Relaxed structures from a DFT study of N2H4 adsorbed on Ru(0001), with a full layer of H in fcc hollows

They can include metastable forms and reference structures, such as a clean host or a free molecule. Learned potentials proposed many of the starting structures, and made any amorphous part.

A slab (H20N2Ru64), relaxed in r2SCAN+rVV10 with the first 32 atoms held:
86
Lattice="10.788 0 0 -5.394 9.3427 0 0 0 24" pbc="T T F"
Ru 0 1.557 5
Ru 2.697 1.557 5
Ru 5.394 1.557 5
Ru 8.091 1.557 5
Ru -1.349 3.893 5
Ru 1.349 3.893 5
Ru 4.045 3.893 5
Ru 6.743 3.893 5
Ru -2.697 6.229 5
Ru 0 6.229 5
Ru 2.697 6.229 5
Ru 5.394 6.229 5
Ru -4.045 8.564 5
Ru -1.349 8.564 5
Ru 1.349 8.564 5
Ru 4.045 8.564 5
Ru 1.349 0.779 7.126
Ru 4.045 0.779 7.126
Ru 6.743 0.779 7.126
Ru 9.44 0.779 7.126
Ru 0 3.114 7.126
Ru 2.697 3.114 7.126
Ru 5.394 3.114 7.126
Ru 8.091 3.114 7.126
Ru -1.349 5.45 7.126
Ru 1.349 5.45 7.126
Ru 4.045 5.45 7.126
Ru 6.743 5.45 7.126
Ru -2.697 7.786 7.126
Ru 0 7.786 7.126
Ru 2.697 7.786 7.126
Ru 5.394 7.786 7.126
Ru 0.006 1.552 9.233
Ru 2.702 1.553 9.223
Ru 5.399 1.555 9.24
Ru 8.096 1.551 9.225
Ru -1.344 3.89 9.229
Ru 1.355 3.89 9.229
Ru 4.051 3.89 9.223
Ru 6.744 3.893 9.224
Ru -2.693 6.227 9.234
Ru 0.006 6.227 9.229
Ru 2.704 6.227 9.232
Ru 5.4 6.231 9.249
Ru -4.046 8.558 9.25
Ru -1.347 8.564 9.222
Ru 1.355 8.564 9.223
Ru 4.055 8.559 9.246
Ru 1.367 0.792 11.337
Ru 4.052 0.776 11.33
Ru 6.752 0.774 11.332
Ru 9.436 0.788 11.335
Ru 0.008 3.117 11.332
Ru 2.704 3.111 11.331
Ru 5.401 3.112 11.33
Ru 8.093 3.11 11.328
Ru -1.336 5.443 11.333
Ru 1.349 5.441 11.331
Ru 4.048 5.43 11.338
Ru 6.757 5.43 11.333
Ru -2.672 7.782 11.333
Ru 0.005 7.787 11.328
Ru 2.692 7.785 11.336
Ru 5.4 7.783 11.442
H 0.01 0.18 12.329
H -3.889 6.919 12.326
H 5.404 0.002 12.368
H 1.368 2.333 12.376
H 4.06 2.326 12.368
H 6.748 2.325 12.368
H 9.437 2.336 12.367
H -2.683 4.658 12.371
H 0.008 4.667 12.376
H 2.71 4.654 12.371
H 5.4 4.707 12.39
H 3.837 6.874 12.351
H -1.329 7.004 12.372
H 1.345 7.014 12.363
H -2.711 9.326 12.376
H 2.735 9.32 12.392
N 5.336 7.741 13.783
H 5.277 6.76 14.048
H 4.449 8.161 14.05
H -3.557 7.931 14.299
H -4.378 9.312 14.303
N -4.438 8.34 14.608

A slab (H20N2Ru64), relaxed in r2SCAN+rVV10 with the first 32 atoms held:
86
Lattice="10.788 0 0 -5.394 9.3427 0 0 0 24" pbc="T T F"
Ru 0 1.557 5
Ru 2.697 1.557 5
Ru 5.394 1.557 5
Ru 8.091 1.557 5
Ru -1.349 3.893 5
Ru 1.349 3.893 5
Ru 4.045 3.893 5
Ru 6.743 3.893 5
Ru -2.697 6.229 5
Ru 0 6.229 5
Ru 2.697 6.229 5
Ru 5.394 6.229 5
Ru -4.045 8.564 5
Ru -1.349 8.564 5
Ru 1.349 8.564 5
Ru 4.045 8.564 5
Ru 1.349 0.779 7.126
Ru 4.045 0.779 7.126
Ru 6.743 0.779 7.126
Ru 9.44 0.779 7.126
Ru 0 3.114 7.126
Ru 2.697 3.114 7.126
Ru 5.394 3.114 7.126
Ru 8.091 3.114 7.126
Ru -1.349 5.45 7.126
Ru 1.349 5.45 7.126
Ru 4.045 5.45 7.126
Ru 6.743 5.45 7.126
Ru -2.697 7.786 7.126
Ru 0 7.786 7.126
Ru 2.697 7.786 7.126
Ru 5.394 7.786 7.126
Ru 0.005 1.553 9.224
Ru 2.703 1.556 9.24
Ru 5.399 1.551 9.224
Ru 8.097 1.553 9.234
Ru -1.342 3.89 9.229
Ru 1.355 3.89 9.222
Ru 4.047 3.893 9.224
Ru 6.747 3.89 9.229
Ru -2.692 6.227 9.229
Ru 0.007 6.226 9.232
Ru 5.397 6.226 9.232
Ru -4.043 8.564 9.221
Ru -1.342 8.564 9.222
Ru 1.358 8.56 9.248
Ru 2.703 6.233 9.25
Ru 4.044 8.558 9.253
Ru 1.357 0.777 11.329
Ru 4.056 0.774 11.332
Ru 6.743 0.787 11.337
Ru 9.455 0.792 11.335
Ru 0.005 3.109 11.331
Ru 2.703 3.113 11.331
Ru 5.397 3.109 11.328
Ru 8.099 3.116 11.333
Ru -1.348 5.441 11.331
Ru 1.35 5.432 11.338
Ru 4.061 5.433 11.334
Ru 6.754 5.444 11.332
Ru -2.692 7.786 11.328
Ru -0.004 7.786 11.335
Ru 5.415 7.783 11.334
Ru 2.702 7.785 11.438
H 8.102 0.176 12.343
H 4.215 6.918 12.338
H 2.708 0 12.368
H -1.331 2.342 12.374
H 1.361 2.326 12.369
H 4.051 2.325 12.368
H 6.742 2.336 12.368
H -2.69 4.669 12.375
H 0.013 4.652 12.369
H 2.704 4.709 12.389
H 5.408 4.657 12.371
H 1.113 6.859 12.359
H -4.025 7.005 12.37
H -1.354 7.015 12.362
H 0.037 9.319 12.391
H 5.392 9.323 12.369
N 2.613 7.701 13.814
H 2.579 6.701 13.999
H 4.463 8.39 14
H 1.711 8.104 14.05
N 3.621 8.378 14.572
H 3.825 7.847 15.413

A slab (H20N2Ru64), relaxed in rev-vdW-DF2 with the first 32 atoms held:
86
Lattice="10.8452 0 0 -5.4226 9.3922 0 0 0 24.1272" pbc="T T F"
Ru 0 1.565 5.027
Ru 2.711 1.565 5.027
Ru 5.423 1.565 5.027
Ru 8.134 1.565 5.027
Ru -1.356 3.914 5.027
Ru 1.356 3.914 5.027
Ru 4.066 3.914 5.027
Ru 6.779 3.914 5.027
Ru -2.711 6.262 5.027
Ru 0 6.262 5.027
Ru 2.711 6.262 5.027
Ru 5.423 6.262 5.027
Ru -4.066 8.609 5.027
Ru -1.356 8.609 5.027
Ru 1.356 8.609 5.027
Ru 4.066 8.609 5.027
Ru 1.356 0.783 7.164
Ru 4.066 0.783 7.164
Ru 6.779 0.783 7.164
Ru 9.49 0.783 7.164
Ru 0 3.131 7.164
Ru 2.711 3.131 7.164
Ru 5.423 3.131 7.164
Ru 8.134 3.131 7.164
Ru -1.356 5.479 7.164
Ru 1.356 5.479 7.164
Ru 4.066 5.479 7.164
Ru 6.779 5.479 7.164
Ru -2.711 7.827 7.164
Ru 0 7.827 7.164
Ru 2.711 7.827 7.164
Ru 5.423 7.827 7.164
Ru 0.01 1.56 9.295
Ru 2.71 1.559 9.298
Ru 5.425 1.565 9.271
Ru 8.141 1.565 9.272
Ru -1.351 3.908 9.273
Ru 1.362 3.909 9.281
Ru 4.072 3.909 9.272
Ru 6.784 3.911 9.286
Ru -2.709 6.261 9.273
Ru 0.005 6.258 9.277
Ru 2.718 6.259 9.277
Ru 5.429 6.259 9.272
Ru -4.061 8.613 9.297
Ru -1.351 8.608 9.281
Ru 1.361 8.608 9.277
Ru 4.074 8.608 9.28
Ru 4.09 0.779 11.391
Ru 6.783 0.784 11.387
Ru 9.485 0.782 11.394
Ru -0.003 3.14 11.394
Ru 2.728 3.143 11.395
Ru 5.43 3.129 11.388
Ru 8.143 3.127 11.39
Ru -1.353 5.475 11.386
Ru 1.363 5.482 11.391
Ru 4.074 5.476 11.39
Ru 6.784 5.476 11.389
Ru -2.697 7.809 11.392
Ru 0.011 7.821 11.391
Ru 2.712 7.819 11.39
Ru 5.424 7.809 11.396
Ru 1.362 0.781 11.497
H 8.131 0.006 12.431
H 4.054 2.333 12.439
H 6.787 2.349 12.436
H 1.366 2.533 12.403
H -2.706 4.687 12.436
H -0.002 4.698 12.435
H 2.73 4.696 12.441
H 5.436 4.687 12.436
H -1.343 7.031 12.438
H 1.363 7.04 12.442
H 4.078 7.027 12.438
H -2.555 9.304 12.399
H 5.225 9.267 12.419
H 0.02 9.389 12.439
H -1.321 2.328 12.456
H -4.061 7.076 12.454
N 1.31 0.757 13.869
H 0.42 1.197 14.131
H -4.186 9.16 14.136
H 3.221 0.914 14.389
H 2.416 2.325 14.383
N 2.337 1.346 14.693

A slab (H20N2Ru64), relaxed in vdW-DF2 with the first 32 atoms held:
86
Lattice="11.1785 0 0 -5.5893 9.6809 0 0 0 24.8688" pbc="T T F"
Ru 0 1.613 5.181
Ru 2.795 1.613 5.181
Ru 5.589 1.613 5.181
Ru 8.384 1.613 5.181
Ru -1.398 4.034 5.181
Ru 1.398 4.034 5.181
Ru 4.191 4.034 5.181
Ru 6.987 4.034 5.181
Ru -2.795 6.455 5.181
Ru 0 6.455 5.181
Ru 2.795 6.455 5.181
Ru 5.589 6.455 5.181
Ru -4.191 8.874 5.181
Ru -1.398 8.874 5.181
Ru 1.398 8.874 5.181
Ru 4.191 8.874 5.181
Ru 1.398 0.807 7.384
Ru 4.191 0.807 7.384
Ru 6.987 0.807 7.384
Ru 9.782 0.807 7.384
Ru 0 3.227 7.384
Ru 2.795 3.227 7.384
Ru 5.589 3.227 7.384
Ru 8.384 3.227 7.384
Ru -1.398 5.647 7.384
Ru 1.398 5.647 7.384
Ru 4.191 5.647 7.384
Ru 6.987 5.647 7.384
Ru -2.795 8.068 7.384
Ru 0 8.068 7.384
Ru 2.795 8.068 7.384
Ru 5.589 8.068 7.384
Ru 0.012 1.608 9.582
Ru 2.794 1.606 9.586
Ru 5.592 1.613 9.555
Ru 8.392 1.613 9.557
Ru -1.392 4.027 9.558
Ru 1.404 4.029 9.566
Ru 4.198 4.029 9.556
Ru 6.993 4.031 9.572
Ru -2.792 6.454 9.557
Ru 0.005 6.451 9.562
Ru 2.802 6.451 9.562
Ru 5.596 6.451 9.556
Ru -4.185 8.879 9.585
Ru -1.393 8.872 9.567
Ru 1.404 8.873 9.562
Ru 4.2 8.872 9.565
Ru 4.218 0.805 11.741
Ru 6.991 0.808 11.738
Ru 9.774 0.808 11.744
Ru -0.004 3.237 11.745
Ru 2.814 3.24 11.746
Ru 5.593 3.223 11.739
Ru 8.395 3.221 11.74
Ru -1.396 5.644 11.737
Ru 4.199 5.644 11.741
Ru 6.992 5.648 11.739
Ru 1.405 5.65 11.74
Ru -2.78 8.047 11.742
Ru 5.591 8.046 11.746
Ru 0.012 8.062 11.742
Ru 2.795 8.06 11.739
Ru 1.404 0.806 11.852
H 1.409 2.599 12.734
H -2.648 9.602 12.727
H 5.416 9.57 12.741
H 8.379 0.006 12.76
H -1.366 2.402 12.788
H 4.177 2.406 12.776
H 6.994 2.424 12.763
H -0.005 4.845 12.763
H 2.81 4.843 12.771
H 5.601 4.833 12.763
H 8.385 4.833 12.762
H -1.385 7.248 12.768
H 4.2 7.246 12.768
H -4.187 7.292 12.787
H 1.403 7.258 12.771
H 0.018 9.678 12.769
N 1.346 0.778 14.377
H 0.461 1.208 14.651
H -4.305 9.479 14.654
H 3.264 0.964 14.935
H 2.448 2.36 14.931
N 2.383 1.386 15.237

A slab (H20N2Ru64), relaxed in RPBE with the first 32 atoms held:
86
Lattice="10.939 0 0 -5.4695 9.4735 0 0 0 24.336" pbc="T T F"
Ru 0 1.579 5.07
Ru 2.735 1.579 5.07
Ru 5.47 1.579 5.07
Ru 8.204 1.579 5.07
Ru -1.368 3.947 5.07
Ru 1.368 3.947 5.07
Ru 4.102 3.947 5.07
Ru 6.837 3.947 5.07
Ru -2.735 6.316 5.07
Ru 0 6.316 5.07
Ru 2.735 6.316 5.07
Ru 5.469 6.316 5.07
Ru -4.102 8.684 5.07
Ru -1.368 8.684 5.07
Ru 1.368 8.684 5.07
Ru 4.102 8.684 5.07
Ru 1.368 0.79 7.226
Ru 4.102 0.79 7.226
Ru 6.837 0.79 7.226
Ru 9.572 0.79 7.226
Ru 0 3.158 7.226
Ru 2.735 3.158 7.226
Ru 5.469 3.158 7.226
Ru 8.204 3.158 7.226
Ru -1.368 5.526 7.226
Ru 1.368 5.526 7.226
Ru 4.102 5.526 7.226
Ru 6.837 5.526 7.226
Ru -2.735 7.895 7.226
Ru 0 7.895 7.226
Ru 2.735 7.895 7.226
Ru 5.47 7.895 7.226
Ru 0.011 1.573 9.374
Ru 2.732 1.572 9.377
Ru 5.472 1.578 9.35
Ru 8.211 1.578 9.351
Ru -1.363 3.942 9.352
Ru 1.373 3.943 9.358
Ru 4.107 3.943 9.35
Ru 6.841 3.945 9.363
Ru -2.732 6.315 9.352
Ru 0.005 6.313 9.355
Ru 2.741 6.313 9.356
Ru 5.475 6.314 9.35
Ru -4.097 8.69 9.377
Ru -1.364 8.683 9.359
Ru 1.373 8.682 9.355
Ru 4.109 8.682 9.357
Ru 4.121 0.785 11.489
Ru 6.842 0.79 11.485
Ru 9.564 0.788 11.49
Ru -0.001 3.167 11.491
Ru 2.748 3.168 11.492
Ru 5.476 3.156 11.487
Ru 8.211 3.155 11.488
Ru -1.365 5.523 11.485
Ru 1.374 5.528 11.489
Ru 4.108 5.524 11.489
Ru 6.842 5.523 11.487
Ru -2.721 7.879 11.489
Ru 0.009 7.89 11.489
Ru 2.737 7.889 11.489
Ru 5.469 7.877 11.491
Ru 1.375 0.788 11.603
H 8.201 0.002 12.515
H -1.343 2.354 12.529
H 4.088 2.354 12.522
H 6.845 2.369 12.517
H 1.377 2.513 12.492
H -2.731 4.729 12.516
H -0.002 4.739 12.517
H 2.75 4.738 12.521
H 5.48 4.729 12.517
H -4.097 7.127 12.527
H -1.355 7.093 12.519
H 1.374 7.102 12.52
H 4.109 7.092 12.521
H -2.609 9.404 12.491
H 5.337 9.387 12.489
H 0.017 9.47 12.518
N 1.311 0.753 14.169
H 0.412 1.173 14.424
H -4.228 9.238 14.425
H 3.205 0.93 14.758
H 2.388 2.324 14.753
N 2.312 1.344 15.048
